Relaxed crystal structures

BeB2N2 (R-3m), relaxed in r2SCAN+rVV10:
{"group": "R-3m", "cell": {"a": 2.532, "c": 16.451}, "sites": [["Be", "3a", 0, 0, 0], ["B", "6c", 0, 0, 0.4474], ["N", "6c", 0, 0, 0.2587]]}

MgB36N36 (P-3m1), relaxed in r2SCAN+rVV10:
{"group": "P-3m1", "cell": {"a": 7.501, "c": 16.661}, "sites": [["Mg", "1a", 0, 0, 0], ["B", "6i", 0.1112, 0.8888, 0.2055], ["B", "6i", 0.4445, 0.5555, 0.2046], ["B", "6i", 0.7777, 0.2223, 0.2048], ["N", "6i", 0.8889, 0.1111, 0.2056], ["N", "6i", 0.5556, 0.4444, 0.2045], ["N", "6i", 0.2222, 0.7778, 0.2047], ["N", "6i", 0.1111, 0.8889, 0.4019], ["N", "6i", 0.4444, 0.5556, 0.4019], ["N", "6i", 0.7778, 0.2222, 0.4019], ["B", "6i", 0.8889, 0.1111, 0.4019], ["B", "6i", 0.5556, 0.4444, 0.4019], ["B", "6i", 0.2222, 0.7778, 0.4019]]}

NiB36N36 (C2/m), relaxed in r2SCAN+rVV10:
{"group": "C2/m", "cell": {"a": 13.009, "b": 7.51, "c": 13.561, "beta": 96.13}, "sites": [["Ni", "2a", 0, 0, 0], ["N", "4i", 0.0156, 0, 0.1404], ["N", "4i", 0.3486, 0, 0.138], ["N", "4i", 0.6818, 0, 0.1361], ["N", "8j", 0.0151, 0.3342, 0.1377], ["N", "8j", 0.3483, 0.3327, 0.1377], ["N", "8j", 0.6824, 0.3332, 0.1377], ["B", "4i", 0.9025, 0, 0.1352], ["B", "4i", 0.2377, 0, 0.138], ["B", "4i", 0.5707, 0, 0.1371], ["B", "8j", 0.9041, 0.3336, 0.138], ["B", "8j", 0.2374, 0.3333, 0.1371], ["B", "8j", 0.5713, 0.3312, 0.1352], ["B", "4i", 0.0421, 0, 0.379], ["B", "4i", 0.3754, 0, 0.3791], ["B", "4i", 0.7087, 0, 0.3791], ["B", "8j", 0.0421, 0.3333, 0.379], ["B", "8j", 0.3754, 0.3333, 0.379], ["B", "8j", 0.7087, 0.3333, 0.379], ["N", "4i", 0.931, 0, 0.3789], ["N", "4i", 0.2643, 0, 0.3791], ["N", "4i", 0.5976, 0, 0.3791], ["N", "8j", 0.931, 0.3333, 0.3791], ["N", "8j", 0.2643, 0.3333, 0.3791], ["N", "8j", 0.5976, 0.3333, 0.3788]]}

BaB38N38 (P-1), relaxed in r2SCAN+rVV10:
{"group": "P-1", "cell": {"a": 8.685, "b": 10.9, "c": 10.905, "alpha": 60.02, "beta": 88.24, "gamma": 86.92}, "sites": [["Ba", "1a", 0, 0, 0], ["B", "2i", 0.3066, 0.2556, 0.0364], ["B", "2i", 0.3072, 0.3602, 0.1944], ["B", "2i", 0.3078, 0.5182, 0.9311], ["B", "2i", 0.3086, 0.2024, 0.4575], ["B", "2i", 0.3089, 0.6762, 0.6678], ["B", "2i", 0.3104, 0.0445, 0.7199], ["B", "2i", 0.3103, 0.0969, 0.3001], ["B", "2i", 0.3096, 0.4654, 0.3522], ["B", "2i", 0.3096, 0.5709, 0.5099], ["B", "2i", 0.3104, 0.7279, 0.2474], ["B", "2i", 0.3103, 0.9391, 0.5626], ["B", "2i", 0.3107, 0.4134, 0.7727], ["B", "2i", 0.3112, 0.6228, 0.0894], ["B", "2i", 0.3113, 0.9919, 0.1429], ["B", "2i", 0.3118, 0.1512, 0.8774], ["B", "2i", 0.3117, 0.308, 0.6148], ["B", "2i", 0.3119, 0.7812, 0.8254], ["B", "2i", 0.3121, 0.8337, 0.4052], ["B", "2i", 0.3226, 0.8854, 0.9836], ["N", "2i", 0.307, 0.2374, 0.1767], ["N", "2i", 0.308, 0.1319, 0.0187], ["N", "2i", 0.3079, 0.3427, 0.3346], ["N", "2i", 0.3075, 0.3954, 0.9135], ["N", "2i", 0.3076, 0.5006, 0.0715], ["N", "2i", 0.3088, 0.0796, 0.4401], ["N", "2i", 0.3091, 0.5535, 0.6502], ["N", "2i", 0.3088, 0.6585, 0.8084], ["N", "2i", 0.31, 0.1849, 0.5977], ["N", "2i", 0.3096, 0.4482, 0.4922], ["N", "2i", 0.3104, 0.7112, 0.3872], ["N", "2i", 0.31, 0.8163, 0.5453], ["N", "2i", 0.3115, 0.6055, 0.2293], ["N", "2i", 0.3119, 0.9214, 0.7029], ["N", "2i", 0.3137, 0.0265, 0.8611], ["N", "2i", 0.3137, 0.8688, 0.1238], ["N", "2i", 0.3147, 0.2909, 0.7548], ["N", "2i", 0.3153, 0.7635, 0.9662], ["N", "2i", 0.3145, 0.974, 0.2829]]}

LiBN (Immm), relaxed in r2SCAN+rVV10:
{"group": "Immm", "cell": {"a": 3.9, "b": 2.51, "c": 11.15}, "sites": [["Li", "4i", 0, 0, 0.291], ["B", "4i", 0, 0, 0.0781], ["N", "4j", 0, 0.5, 0.1463]]}

NiB36N36 (C2/m), relaxed in r2SCAN+rVV10:
{"group": "C2/m", "cell": {"a": 4.336, "b": 22.531, "c": 13.522, "beta": 96.06}, "sites": [["Ni", "2a", 0, 0, 0], ["N", "4i", 0.0486, 0, 0.1409], ["N", "8j", 0.0466, 0.1117, 0.1374], ["N", "8j", 0.0454, 0.2224, 0.1338], ["N", "8j", 0.0459, 0.3332, 0.135], ["N", "8j", 0.0482, 0.444, 0.1392], ["B", "4i", 0.7098, 0, 0.1367], ["B", "8j", 0.7138, 0.1115, 0.1373], ["B", "8j", 0.7124, 0.2223, 0.134], ["B", "8j", 0.7128, 0.333, 0.1353], ["B", "8j", 0.7149, 0.4435, 0.136], ["B", "4i", 0.1268, 0, 0.379], ["B", "8j", 0.1267, 0.1111, 0.3787], ["B", "8j", 0.1267, 0.2222, 0.3785], ["B", "8j", 0.1267, 0.3333, 0.3786], ["B", "8j", 0.1267, 0.4444, 0.3787], ["N", "4i", 0.7934, 0, 0.3788], ["N", "8j", 0.7934, 0.1111, 0.3788], ["N", "8j", 0.7933, 0.2222, 0.3784], ["N", "8j", 0.7934, 0.3333, 0.3786], ["N", "8j", 0.7934, 0.4444, 0.3788]]}

NiB36N36 (C2/m), relaxed in vdW-DF-cx:
{"group": "C2/m", "cell": {"a": 13.076, "b": 7.55, "c": 13.418, "beta": 96.24}, "sites": [["Ni", "2a", 0, 0, 0], ["N", "4i", 0.0155, 0, 0.142], ["N", "4i", 0.3485, 0, 0.1384], ["N", "4i", 0.6816, 0, 0.1362], ["N", "8j", 0.0149, 0.3342, 0.1379], ["N", "8j", 0.3481, 0.3326, 0.1378], ["N", "8j", 0.6823, 0.3332, 0.1379], ["B", "4i", 0.9023, 0, 0.1356], ["B", "4i", 0.2376, 0, 0.1383], ["B", "4i", 0.5706, 0, 0.1374], ["B", "8j", 0.9039, 0.3336, 0.1383], ["B", "8j", 0.2372, 0.3333, 0.1373], ["B", "8j", 0.5711, 0.3312, 0.1356], ["B", "4i", 0.0421, 0, 0.3793], ["B", "4i", 0.3754, 0, 0.3793], ["B", "4i", 0.7088, 0, 0.3793], ["B", "8j", 0.0421, 0.3333, 0.3792], ["B", "8j", 0.3754, 0.3333, 0.3792], ["B", "8j", 0.7088, 0.3333, 0.3792], ["N", "4i", 0.931, 0, 0.3791], ["N", "4i", 0.2643, 0, 0.3793], ["N", "4i", 0.5977, 0, 0.3793], ["N", "8j", 0.931, 0.3333, 0.3793], ["N", "8j", 0.2643, 0.3333, 0.3793], ["N", "8j", 0.5976, 0.3333, 0.3791]]}

NiB36N36 (P3m1), relaxed in r2SCAN+rVV10:
{"group": "P3m1", "cell": {"a": 7.51, "c": 13.435}, "sites": [["Ni", "1a", 0, 0, -0.001], ["N", "1a", 0, 0, 0.14], ["N", "1b", "1/3", "2/3", 0.136], ["N", "1c", "2/3", "1/3", 0.1381], ["N", "6e", 0.3343, 0.0004, 0.1375], ["B", "3d", 0.1126, 0.8874, 0.1349], ["B", "3d", 0.4445, 0.5555, 0.137], ["B", "3d", 0.7776, 0.2224, 0.138], ["N", "3d", 0.1111, 0.8889, 0.3786], ["N", "3d", 0.4444, 0.5556, 0.3789], ["N", "3d", 0.7778, 0.2222, 0.3789], ["B", "3d", 0.2222, 0.7778, 0.379], ["B", "3d", 0.5555, 0.4445, 0.3791], ["B", "3d", 0.8889, 0.1111, 0.3789], ["N", "3d", 0.2222, 0.7778, 0.621], ["N", "3d", 0.5556, 0.4444, 0.6209], ["N", "3d", 0.8889, 0.1111, 0.6211], ["B", "1a", 0, 0, 0.6212], ["B", "1b", "1/3", "2/3", 0.6212], ["B", "1c", "2/3", "1/3", 0.621], ["B", "6e", 0.3333, 0, 0.6212], ["N", "1a", 0, 0, 0.8584], ["N", "1b", "1/3", "2/3", 0.8639], ["N", "1c", "2/3", "1/3", 0.8614], ["N", "6e", 0.3344, 0.0004, 0.8622], ["B", "3d", 0.1125, 0.8875, 0.865], ["B", "3d", 0.4445, 0.5555, 0.863], ["B", "3d", 0.7776, 0.2224, 0.8618]]}

NiB36N36 (P3m1), relaxed in r2SCAN+rVV10:
{"group": "P3m1", "cell": {"a": 7.508, "c": 13.359}, "sites": [["Ni", "1a", 0, 0, 0.0033], ["N", "1a", 0, 0, 0.1459], ["N", "1b", "1/3", "2/3", 0.1314], ["N", "1c", "2/3", "1/3", 0.1342], ["N", "6e", 0.3346, 0.0006, 0.1339], ["B", "3d", 0.1117, 0.8883, 0.1326], ["B", "3d", 0.4446, 0.5554, 0.1329], ["B", "3d", 0.7776, 0.2224, 0.1344], ["B", "1a", 0, 0, 0.3772], ["B", "1b", "1/3", "2/3", 0.3773], ["B", "1c", "2/3", "1/3", 0.3772], ["B", "6e", 0.3333, 0, 0.3772], ["N", "3d", 0.1111, 0.8889, 0.3776], ["N", "3d", 0.4444, 0.5556, 0.3776], ["N", "3d", 0.7778, 0.2222, 0.3775], ["N", "1a", 0, 0, 0.6216], ["N", "1b", "1/3", "2/3", 0.6218], ["N", "1c", "2/3", "1/3", 0.6214], ["N", "6e", 0.3333, 0, 0.6215], ["B", "3d", 0.1112, 0.8888, 0.6211], ["B", "3d", 0.4444, 0.5556, 0.6213], ["B", "3d", 0.7778, 0.2222, 0.6212], ["B", "1a", 0, 0, 0.853], ["B", "1b", "1/3", "2/3", 0.87], ["B", "1c", "2/3", "1/3", 0.8667], ["B", "6e", 0.3343, 0.0005, 0.8664], ["N", "3d", 0.1112, 0.8888, 0.8615], ["N", "3d", 0.4444, 0.5556, 0.8696], ["N", "3d", 0.7776, 0.2224, 0.8659]]}
